Relaxed structures from a DFT study of C substituting for Si at the coincidence interface of Si-terminated CoSi2(111) with Ta-terminated WC-type TaN(0001)

They can include metastable forms and reference structures, such as a clean host or a free molecule. Learned potentials proposed many of the starting structures, and made any amorphous part.

A slab (CCo35N36Si69Ta48), relaxed in r2SCAN with the first 45 atoms held:
189
Lattice="9.3964 3.255 0 -7.5171 6.51 0 0 0 37.41" pbc="T T F"
N -0.974 2.744 13.722
N -3.788 3.32 13.722
N 6.529 3.841 13.749
N 0.934 4.908 13.749
N -1.882 5.469 13.722
N -4.71 6.039 13.749
N -0.03 0.044 13.817
N 4.682 1.687 13.768
N 1.865 2.205 13.768
N 3.722 4.386 13.768
N 2.799 7.108 13.817
N -0.016 7.635 13.817
Ta -1.312 1.146 15.223
Ta 0.571 3.227 15.17
Ta -2.215 3.844 15.227
Ta -5.002 4.412 15.223
Ta 5.255 4.995 15.17
Ta -0.329 5.974 15.223
Ta -3.073 6.565 15.17
Ta 1.574 0.55 15.258
Ta 6.261 2.263 15.258
Ta 3.423 2.759 15.314
Ta 2.434 5.465 15.258
Ta 1.544 8.184 15.473
Si -0.207 0.553 17.38
Si 5.188 3.728 17.352
Si 1.702 3.803 17.352
Si 3.328 7.006 17.38
Si -0.368 7.228 17.38
Si -4.138 7.257 17.352
Si -2.215 3.844 17.686
Co -0.345 2.753 17.779
Co 7.234 2.831 17.846
Co -5.937 5.933 17.846
Co -2.204 6.009 17.779
Co 1.456 6.023 17.846
Co 5.302 6.026 17.779
Co 3.423 2.759 18.279
Si 1.526 1.652 18.813
Si -0.294 4.922 18.784
Si 7.155 4.897 18.784
Si -4.108 4.968 18.784
Si 3.413 4.956 18.813
Si -2.187 8.18 18.813
Si 1.544 8.184 18.778
Ta 1.543 0.589 6.506
Ta -1.275 1.131 6.505
Ta 6.243 2.217 6.506
Ta 3.423 2.76 6.504
Ta 0.605 3.302 6.502
Ta -2.215 3.845 6.5
Ta -5.035 4.388 6.505
Ta 5.302 4.929 6.502
Ta 2.483 5.473 6.506
Ta -0.335 6.016 6.505
Ta -3.155 6.558 6.502
Ta 1.544 8.185 6.511
N -0.022 0.045 7.985
N 4.677 1.676 7.98
N 1.858 2.216 7.98
N -0.962 2.758 7.977
N -3.782 3.303 7.977
N 6.555 3.844 7.98
N 3.735 4.387 7.98
N 0.918 4.93 7.98
N -1.9 5.473 7.977
N -4.721 6.015 7.98
N 2.795 7.101 7.985
N -0.02 7.643 7.985
Ta 1.543 0.589 9.412
Ta -1.275 1.13 9.409
Ta 6.243 2.216 9.412
Ta 3.423 2.759 9.409
Ta 0.605 3.301 9.405
Ta -2.215 3.844 9.401
Ta -5.036 4.388 9.409
Ta 5.301 4.929 9.405
Ta 2.483 5.473 9.412
Ta -0.334 6.016 9.409
Ta -3.154 6.558 9.405
Ta 1.544 8.184 9.424
N -0.024 0.041 10.88
N 4.678 1.679 10.866
N 1.86 2.213 10.866
N -0.964 2.755 10.858
N -3.784 3.306 10.857
N 6.554 3.842 10.863
N 3.732 4.386 10.866
N 0.92 4.93 10.862
N -1.896 5.473 10.857
N -4.722 6.017 10.863
N 2.793 7.104 10.88
N -0.017 7.643 10.88
Ta 1.541 0.589 12.331
Ta -1.28 1.123 12.32
Ta 6.244 2.214 12.331
Ta 3.423 2.759 12.331
Ta 0.607 3.297 12.304
Ta -2.215 3.844 12.299
Ta -5.038 4.396 12.32
Ta 5.297 4.929 12.304
Ta 2.485 5.475 12.331
Ta -0.325 6.014 12.321
Ta -3.152 6.562 12.304
Ta 1.544 8.184 12.376
Si -0.343 2.747 20.26
Si 7.191 2.764 20.268
Si -5.966 6.005 20.27
Si -2.202 6.015 20.257
Si 1.538 6.017 20.267
Si 5.298 6.025 20.26
Si 3.427 2.767 20.476
Co -4.079 4.93 21.037
Co -0.339 4.918 21.03
Co 7.172 4.932 21.036
Co 1.55 8.183 21.034
Co 1.513 1.656 21.061
Co 3.424 4.977 21.074
Co -2.179 8.169 21.067
Si -0.36 0.579 21.838
Si -2.211 3.838 21.849
Si 1.537 3.848 21.84
Si -4.09 7.093 21.843
Si -0.309 7.081 21.829
Si 5.304 3.854 21.858
Si 3.435 7.134 21.86
Si -0.324 4.927 23.344
Si 1.55 8.191 23.349
Si 1.544 1.675 23.363
Si -4.06 4.926 23.358
Si 7.168 4.917 23.358
Si 3.425 4.964 23.381
Si -2.209 8.18 23.369
Co -0.341 0.588 24.128
Co 1.551 3.85 24.13
Co -4.088 7.101 24.134
Co -0.324 7.095 24.114
Co -2.182 3.821 24.163
Co 5.274 3.839 24.165
Co 3.442 7.145 24.167
Si -0.311 2.748 24.913
Si 3.412 2.755 24.915
Si 7.166 2.751 24.868
Si -5.97 6.039 24.917
Si -2.195 6.003 24.866
Si 1.558 6.035 24.869
Si 5.309 6.019 24.883
Si -0.398 0.558 26.38
Si 1.564 3.917 26.382
Si -4.038 7.064 26.389
Si -0.325 7.097 26.415
Si -2.132 3.788 26.467
Si 5.234 3.817 26.466
Si 3.448 7.186 26.468
Co 7.143 2.753 27.174
Co -2.181 5.975 27.172
Co 5.319 6.018 27.185
Co 1.576 6.057 27.174
C 1.582 1.666 27.341
Co -0.101 2.638 27.274
Co 3.235 2.645 27.278
Co -5.979 6.252 27.279
Si -0.293 4.925 27.945
Si 7.198 4.923 27.949
Si -4.081 4.935 27.951
Si 3.434 4.935 27.951
Si -2.221 8.159 27.951
Si 1.539 8.208 27.951
Co 1.562 1.673 29.202
Si 7.173 2.74 29.477
Si -0.391 2.802 29.523
Si 3.517 2.8 29.531
Si -5.964 5.926 29.531
Si -2.175 6.003 29.475
Si 1.555 6.04 29.475
Si 5.318 6.012 29.491
Co -0.326 4.913 30.244
Co 7.214 4.947 30.247
Co -4.104 4.933 30.25
Co 3.447 4.906 30.252
Co -2.21 8.193 30.252
Co 1.57 8.184 30.251
Si -0.307 0.596 30.707
Si 1.559 3.829 30.704
Si -4.095 7.106 30.706
Si -2.239 3.864 30.905
Si 5.355 3.868 30.91
Si -0.324 7.096 30.907
Si 3.437 7.056 30.911

A slab (CCo35N36Si69Ta48), relaxed in r2SCAN with the first 45 atoms held:
189
Lattice="9.3964 3.255 0 -7.5171 6.51 0 0 0 37.41" pbc="T T F"
N -0.974 2.744 13.722
N -3.788 3.32 13.722
N 6.529 3.841 13.749
N 0.934 4.908 13.749
N -1.882 5.469 13.722
N -4.71 6.039 13.749
N -0.03 0.044 13.817
N 4.682 1.687 13.768
N 1.865 2.205 13.768
N 3.722 4.386 13.768
N 2.799 7.108 13.817
N -0.016 7.635 13.817
Ta -1.312 1.146 15.223
Ta 0.571 3.227 15.17
Ta -2.215 3.844 15.227
Ta -5.002 4.412 15.223
Ta 5.255 4.995 15.17
Ta -0.329 5.974 15.223
Ta -3.073 6.565 15.17
Ta 1.574 0.55 15.258
Ta 6.261 2.263 15.258
Ta 3.423 2.759 15.314
Ta 2.434 5.465 15.258
Ta 1.544 8.184 15.473
Si -0.207 0.553 17.38
Si 5.188 3.728 17.352
Si 1.702 3.803 17.352
Si 3.328 7.006 17.38
Si -0.368 7.228 17.38
Si -4.138 7.257 17.352
Si -2.215 3.844 17.686
Co -0.345 2.753 17.779
Co 7.234 2.831 17.846
Co -5.937 5.933 17.846
Co -2.204 6.009 17.779
Co 1.456 6.023 17.846
Co 5.302 6.026 17.779
Co 3.423 2.759 18.279
Si 1.526 1.652 18.813
Si -0.294 4.922 18.784
Si 7.155 4.897 18.784
Si -4.108 4.968 18.784
Si 3.413 4.956 18.813
Si -2.187 8.18 18.813
Si 1.544 8.184 18.778
Ta 1.543 0.589 6.506
Ta -1.275 1.131 6.505
Ta 6.243 2.217 6.506
Ta 3.423 2.76 6.504
Ta 0.604 3.302 6.502
Ta -2.215 3.845 6.5
Ta -5.035 4.388 6.505
Ta 5.302 4.929 6.502
Ta 2.483 5.473 6.506
Ta -0.335 6.016 6.505
Ta -3.155 6.558 6.502
Ta 1.544 8.185 6.511
N -0.022 0.045 7.984
N 4.677 1.676 7.98
N 1.858 2.216 7.979
N -0.962 2.758 7.976
N -3.782 3.303 7.977
N 6.555 3.844 7.979
N 3.735 4.387 7.979
N 0.918 4.93 7.979
N -1.9 5.473 7.976
N -4.722 6.015 7.98
N 2.795 7.101 7.984
N -0.02 7.643 7.984
Ta 1.543 0.589 9.412
Ta -1.275 1.13 9.409
Ta 6.243 2.216 9.412
Ta 3.423 2.759 9.409
Ta 0.605 3.301 9.405
Ta -2.215 3.844 9.4
Ta -5.036 4.388 9.409
Ta 5.301 4.929 9.405
Ta 2.483 5.473 9.412
Ta -0.334 6.016 9.409
Ta -3.154 6.558 9.405
Ta 1.544 8.184 9.424
N -0.024 0.041 10.88
N 4.678 1.679 10.866
N 1.86 2.213 10.866
N -0.964 2.755 10.857
N -3.784 3.306 10.857
N 6.554 3.842 10.863
N 3.732 4.386 10.866
N 0.92 4.93 10.862
N -1.897 5.473 10.857
N -4.722 6.017 10.862
N 2.793 7.104 10.88
N -0.017 7.643 10.88
Ta 1.541 0.589 12.331
Ta -1.28 1.123 12.32
Ta 6.244 2.214 12.331
Ta 3.423 2.759 12.331
Ta 0.607 3.297 12.304
Ta -2.215 3.844 12.299
Ta -5.039 4.396 12.32
Ta 5.297 4.929 12.304
Ta 2.485 5.475 12.331
Ta -0.325 6.014 12.32
Ta -3.152 6.562 12.304
Ta 1.544 8.184 12.376
Si -0.338 2.751 20.254
Si 7.189 2.764 20.267
Si -5.964 6.004 20.273
Si -2.203 6.013 20.256
Si 1.535 6.019 20.265
Si 5.298 6.029 20.259
Si 3.424 2.774 20.472
Co -4.076 4.928 21.049
Co -0.339 4.917 21.032
Co 7.178 4.937 21.028
Co 1.547 8.183 21.036
Co 1.513 1.659 21.066
Co 3.419 4.989 21.078
Co -2.183 8.164 21.064
Si -0.358 0.578 21.834
Si 1.537 3.852 21.847
Si 5.306 3.857 21.819
Si -4.096 7.093 21.847
Si -0.312 7.08 21.83
Si -2.207 3.837 21.864
Si 3.43 7.141 21.881
Si -0.33 4.921 23.346
Si 7.19 4.935 23.339
Si 1.537 1.668 23.365
Si -4.055 4.921 23.368
Si 3.415 4.984 23.383
Si -2.216 8.18 23.36
Si 1.539 8.191 23.351
Co -0.351 0.585 24.128
Co 1.54 3.844 24.142
Co 5.305 3.871 24.092
Co -4.1 7.095 24.146
Co -0.331 7.083 24.119
Co -2.167 3.815 24.202
Co 3.43 7.177 24.204
Si 7.142 2.741 24.849
Si 3.449 2.782 24.82
Si -2.21 6.011 24.871
Si 1.549 6.021 24.876
Si 5.299 6.023 24.876
Si -0.288 2.732 24.957
Si -5.981 6.076 24.974
Si -0.483 0.517 26.346
Si 1.587 3.844 26.428
Si 5.315 3.906 26.396
Si -4.069 7.115 26.428
Si -0.363 7.078 26.422
Si -2.1 3.75 26.491
Si 3.399 7.198 26.49
Co 3.476 2.778 27.096
Co 7.133 2.743 27.165
Co -2.217 5.928 27.176
Co 1.537 6.03 27.176
Co 5.307 6.101 27.186
Co 0.007 2.463 27.389
Co -6.072 6.511 27.401
C 1.891 1.903 27.661
Si 3.437 4.947 27.913
Si -2.223 8.137 27.929
Si -0.312 4.871 27.957
Si 7.143 4.909 27.978
Si -4.169 5.005 27.973
Si 1.495 8.188 27.976
Si 3.385 2.743 29.358
Co 1.403 1.61 29.482
Si 7.077 2.698 29.478
Si -2.279 5.956 29.485
Si 1.453 5.982 29.478
Si 5.225 5.989 29.495
Si -0.522 2.744 29.601
Si -6.096 5.879 29.601
Co -0.424 4.867 30.246
Co 3.335 4.857 30.199
Co -2.338 8.146 30.214
Co -4.212 4.902 30.252
Co 7.074 4.884 30.27
Co 1.441 8.116 30.269
Si 1.481 3.73 30.688
Si -4.241 7.118 30.696
Si -0.444 0.536 30.797
Si -2.348 3.824 30.937
Si 5.199 3.798 30.88
Si 3.333 7.002 30.915
Si -0.465 7.06 30.908

A slab (CCo35N36Si69Ta48), relaxed in r2SCAN with the first 45 atoms held:
189
Lattice="9.3964 3.255 0 -7.5171 6.51 0 0 0 37.41" pbc="T T F"
N -0.974 2.744 13.722
N -3.788 3.32 13.722
N 6.529 3.841 13.749
N 0.934 4.908 13.749
N -1.882 5.469 13.722
N -4.71 6.039 13.749
N -0.03 0.044 13.817
N 4.682 1.687 13.768
N 1.865 2.205 13.768
N 3.722 4.386 13.768
N 2.799 7.108 13.817
N -0.016 7.635 13.817
Ta -1.312 1.146 15.223
Ta 0.571 3.227 15.17
Ta -2.215 3.844 15.227
Ta -5.002 4.412 15.223
Ta 5.255 4.995 15.17
Ta -0.329 5.974 15.223
Ta -3.073 6.565 15.17
Ta 1.574 0.55 15.258
Ta 6.261 2.263 15.258
Ta 3.423 2.759 15.314
Ta 2.434 5.465 15.258
Ta 1.544 8.184 15.473
Si -0.207 0.553 17.38
Si 5.188 3.728 17.352
Si 1.702 3.803 17.352
Si 3.328 7.006 17.38
Si -0.368 7.228 17.38
Si -4.138 7.257 17.352
Si -2.215 3.844 17.686
Co -0.345 2.753 17.779
Co 7.234 2.831 17.846
Co -5.937 5.933 17.846
Co -2.204 6.009 17.779
Co 1.456 6.023 17.846
Co 5.302 6.026 17.779
Co 3.423 2.759 18.279
Si 1.526 1.652 18.813
Si -0.294 4.922 18.784
Si 7.155 4.897 18.784
Si -4.108 4.968 18.784
Si 3.413 4.956 18.813
Si -2.187 8.18 18.813
Si 1.544 8.184 18.778
Ta 1.543 0.589 6.506
Ta -1.275 1.131 6.505
Ta 6.243 2.217 6.506
Ta 3.423 2.76 6.504
Ta 0.605 3.302 6.502
Ta -2.215 3.845 6.5
Ta -5.035 4.388 6.505
Ta 5.302 4.929 6.502
Ta 2.483 5.473 6.506
Ta -0.335 6.016 6.505
Ta -3.155 6.558 6.502
Ta 1.544 8.185 6.511
N -0.022 0.045 7.985
N 4.677 1.676 7.98
N 1.858 2.216 7.98
N -0.962 2.758 7.977
N -3.782 3.303 7.977
N 6.555 3.844 7.98
N 3.735 4.387 7.98
N 0.918 4.93 7.98
N -1.9 5.473 7.977
N -4.721 6.015 7.98
N 2.795 7.101 7.985
N -0.02 7.643 7.985
Ta 1.543 0.589 9.412
Ta -1.275 1.13 9.409
Ta 6.243 2.216 9.412
Ta 3.423 2.759 9.409
Ta 0.605 3.301 9.405
Ta -2.215 3.845 9.401
Ta -5.036 4.388 9.409
Ta 5.301 4.929 9.405
Ta 2.483 5.473 9.412
Ta -0.334 6.016 9.409
Ta -3.154 6.558 9.405
Ta 1.544 8.184 9.424
N -0.024 0.041 10.88
N 4.678 1.679 10.866
N 1.86 2.213 10.866
N -0.964 2.755 10.858
N -3.784 3.306 10.857
N 6.554 3.842 10.863
N 3.732 4.386 10.866
N 0.92 4.93 10.862
N -1.896 5.473 10.857
N -4.722 6.017 10.863
N 2.793 7.104 10.88
N -0.017 7.643 10.88
Ta 1.541 0.589 12.331
Ta -1.28 1.123 12.32
Ta 6.244 2.214 12.331
Ta 3.423 2.759 12.331
Ta 0.607 3.297 12.304
Ta -2.215 3.844 12.299
Ta -5.038 4.396 12.32
Ta 5.297 4.929 12.304
Ta 2.485 5.475 12.331
Ta -0.325 6.014 12.321
Ta -3.152 6.562 12.304
Ta 1.544 8.184 12.376
Si -0.341 2.747 20.259
Si 7.19 2.763 20.267
Si -5.969 6.007 20.27
Si -2.2 6.01 20.256
Si 1.537 6.021 20.271
Si 5.299 6.016 20.261
Si 3.419 2.758 20.473
Co -4.08 4.924 21.03
Co -0.333 4.919 21.029
Co 7.177 4.926 21.031
Co 1.547 8.193 21.042
Co 1.506 1.653 21.073
Co 3.418 4.966 21.073
Co -2.179 8.162 21.064
Si -2.208 3.835 21.846
Si 5.306 3.845 21.839
Si -4.093 7.086 21.833
Si -0.309 7.082 21.831
Si 3.429 7.127 21.837
Si -0.363 0.583 21.876
Si 1.532 3.844 21.866
Si -4.07 4.916 23.349
Si -0.333 4.923 23.345
Si 7.18 4.923 23.347
Si 1.537 1.665 23.375
Si 3.409 4.919 23.383
Si -2.214 8.178 23.368
Si 1.549 8.21 23.367
Co -2.19 3.822 24.148
Co 5.299 3.837 24.128
Co -4.1 7.088 24.116
Co -0.326 7.098 24.114
Co 3.436 7.108 24.12
Co -0.341 0.622 24.198
Co 1.52 3.821 24.175
Si 3.422 2.742 24.899
Si 7.177 2.757 24.894
Si -5.972 6.009 24.902
Si -2.211 6.008 24.852
Si 1.556 6.021 24.852
Si 5.302 6.006 24.877
Si -0.338 2.765 25.008
Si -2.2 3.82 26.428
Si 5.285 3.804 26.415
Si -4.104 7.072 26.408
Si -0.325 7.131 26.399
Si 3.452 7.098 26.427
Si -0.333 0.623 26.481
Si 1.556 3.81 26.456
Co -2.23 6.006 27.148
Co 1.573 6.012 27.137
Co 3.424 2.712 27.214
Co 7.182 2.761 27.212
Co -6.002 6.018 27.216
Co 5.324 5.987 27.182
Co -0.329 2.811 27.547
Si -0.321 5.058 27.78
Si -4.114 4.907 27.942
Si 3.446 4.908 27.923
Si 7.142 4.886 27.907
Si 1.588 1.638 28.004
Si -2.191 8.146 27.962
Si 1.533 8.138 27.982
C 0.337 2.734 29.334
Si -2.213 5.911 29.443
Si 1.584 5.854 29.432
Si 3.483 2.62 29.501
Si 7.269 2.819 29.534
Si -5.991 5.9 29.51
Si 5.414 5.918 29.481
Co -1.275 2.015 29.915
Co -0.309 4.445 29.927
Co -4.086 4.84 30.234
Co 3.537 4.844 30.215
Co 1.447 1.58 30.297
Co 1.487 7.973 30.286
Co -2.112 8.066 30.259
Si 1.682 3.766 30.842
Si -0.321 6.737 30.767
Si 3.429 7.007 30.833
Si 5.251 3.665 30.931
Si -2.255 3.824 30.873
Si -4.083 7.014 30.898
Si -0.242 0.264 31.04

A slab (CCo35N36Si69Ta48), relaxed in r2SCAN with the first 45 atoms held:
189
Lattice="9.3964 3.255 0 -7.5171 6.51 0 0 0 37.41" pbc="T T F"
N -0.974 2.744 13.722
N -3.788 3.32 13.722
N 6.529 3.841 13.749
N 0.934 4.908 13.749
N -1.882 5.469 13.722
N -4.71 6.039 13.749
N -0.03 0.044 13.817
N 4.682 1.687 13.768
N 1.865 2.205 13.768
N 3.722 4.386 13.768
N 2.799 7.108 13.817
N -0.016 7.635 13.817
Ta -1.312 1.146 15.223
Ta 0.571 3.227 15.17
Ta -2.215 3.844 15.227
Ta -5.002 4.412 15.223
Ta 5.255 4.995 15.17
Ta -0.329 5.974 15.223
Ta -3.073 6.565 15.17
Ta 1.574 0.55 15.258
Ta 6.261 2.263 15.258
Ta 3.423 2.759 15.314
Ta 2.434 5.465 15.258
Ta 1.544 8.184 15.473
Si -0.207 0.553 17.38
Si 5.188 3.728 17.352
Si 1.702 3.803 17.352
Si 3.328 7.006 17.38
Si -0.368 7.228 17.38
Si -4.138 7.257 17.352
Si -2.215 3.844 17.686
Co -0.345 2.753 17.779
Co 7.234 2.831 17.846
Co -5.937 5.933 17.846
Co -2.204 6.009 17.779
Co 1.456 6.023 17.846
Co 5.302 6.026 17.779
Co 3.423 2.759 18.279
Si 1.526 1.652 18.813
Si -0.294 4.922 18.784
Si 7.155 4.897 18.784
Si -4.108 4.968 18.784
Si 3.413 4.956 18.813
Si -2.187 8.18 18.813
Si 1.544 8.184 18.778
Ta 1.543 0.589 6.506
Ta -1.275 1.131 6.505
Ta 6.243 2.217 6.506
Ta 3.423 2.76 6.504
Ta 0.605 3.302 6.502
Ta -2.215 3.845 6.5
Ta -5.035 4.388 6.505
Ta 5.302 4.929 6.502
Ta 2.483 5.473 6.506
Ta -0.335 6.016 6.505
Ta -3.155 6.558 6.502
Ta 1.544 8.185 6.511
N -0.022 0.045 7.985
N 4.677 1.676 7.98
N 1.858 2.216 7.98
N -0.962 2.758 7.977
N -3.782 3.303 7.977
N 6.555 3.844 7.98
N 3.735 4.387 7.98
N 0.918 4.93 7.98
N -1.9 5.473 7.977
N -4.721 6.015 7.98
N 2.795 7.101 7.985
N -0.02 7.643 7.985
Ta 1.543 0.589 9.412
Ta -1.275 1.13 9.409
Ta 6.243 2.216 9.412
Ta 3.423 2.759 9.409
Ta 0.605 3.301 9.405
Ta -2.215 3.844 9.401
Ta -5.036 4.388 9.409
Ta 5.301 4.929 9.405
Ta 2.483 5.473 9.412
Ta -0.334 6.016 9.409
Ta -3.154 6.558 9.405
Ta 1.544 8.184 9.424
N -0.024 0.041 10.88
N 4.678 1.679 10.866
N 1.86 2.213 10.866
N -0.964 2.755 10.858
N -3.784 3.306 10.857
N 6.554 3.842 10.863
N 3.732 4.386 10.866
N 0.92 4.93 10.862
N -1.896 5.473 10.857
N -4.722 6.017 10.863
N 2.793 7.104 10.88
N -0.017 7.643 10.88
Ta 1.541 0.589 12.331
Ta -1.28 1.123 12.32
Ta 6.244 2.214 12.331
Ta 3.423 2.759 12.331
Ta 0.607 3.297 12.304
Ta -2.215 3.844 12.299
Ta -5.038 4.396 12.32
Ta 5.297 4.929 12.304
Ta 2.485 5.475 12.331
Ta -0.325 6.014 12.321
Ta -3.152 6.562 12.304
Ta 1.544 8.184 12.376
Si -0.34 2.748 20.259
Si 7.191 2.763 20.269
Si -5.97 6.006 20.27
Si -2.202 6.013 20.257
Si 1.537 6.018 20.269
Si 5.298 6.021 20.261
Si 3.421 2.761 20.472
Co -4.082 4.929 21.033
Co -0.337 4.92 21.03
Co 7.177 4.932 21.032
Co 1.547 8.187 21.039
Co 1.509 1.653 21.07
Co 3.42 4.971 21.071
Co -2.18 8.163 21.066
Si -2.212 3.84 21.845
Si 5.307 3.849 21.841
Si -4.093 7.09 21.839
Si -0.311 7.082 21.833
Si 3.429 7.129 21.844
Si -0.362 0.579 21.856
Si 1.533 3.846 21.853
Si -0.336 4.923 23.349
Si 1.544 1.673 23.375
Si -4.078 4.924 23.355
Si 3.415 4.929 23.378
Si 7.178 4.93 23.351
Si -2.207 8.184 23.372
Si 1.549 8.2 23.362
Co -2.202 3.831 24.148
Co 1.532 3.837 24.148
Co 5.3 3.846 24.128
Co -4.089 7.097 24.126
Co -0.325 7.094 24.12
Co 3.431 7.105 24.134
Co -0.339 0.61 24.159
Si 3.422 2.756 24.893
Si 7.178 2.759 24.883
Si -5.967 6.014 24.887
Si -2.208 6.012 24.879
Si 1.553 6.018 24.884
Si 5.304 6.012 24.894
Si -0.335 2.76 24.957
Si -0.34 0.597 26.44
Si -2.201 3.847 26.432
Si 1.54 3.832 26.427
Si 5.293 3.842 26.428
Si -4.086 7.097 26.424
Si -0.322 7.119 26.408
Si 3.439 7.097 26.442
Co 3.409 2.768 27.204
Co 7.179 2.754 27.191
Co -5.975 6.017 27.187
Co -2.203 6.029 27.186
Co 1.554 6.006 27.183
Co 5.332 6.024 27.211
Co -0.333 2.766 27.378
Si 1.565 1.637 27.934
Si 7.171 4.89 27.94
Si -0.331 4.997 27.854
Si 1.551 8.161 27.949
Si 3.444 4.947 27.977
Si -4.093 4.953 27.973
Si -2.228 8.189 27.959
C -0.362 2.197 29.189
Si 3.402 2.75 29.492
Si 7.185 2.751 29.48
Si -2.141 5.928 29.493
Si 1.488 5.853 29.495
Si -6.025 6.008 29.486
Si 5.362 6.027 29.508
Co -0.32 3.919 29.837
Co -1.959 1.779 30.189
Co 1.245 1.779 30.175
Co 1.524 8.026 30.24
Co -2.243 8.144 30.25
Co 3.489 4.923 30.272
Co -4.102 5.011 30.276
Si 3.476 7.094 30.847
Si -2.331 3.886 30.946
Si 5.41 3.865 30.875
Si -4.266 7.192 30.854
Si -0.369 7.186 30.917
Si -0.356 0.348 30.967
Si 1.694 3.839 30.959
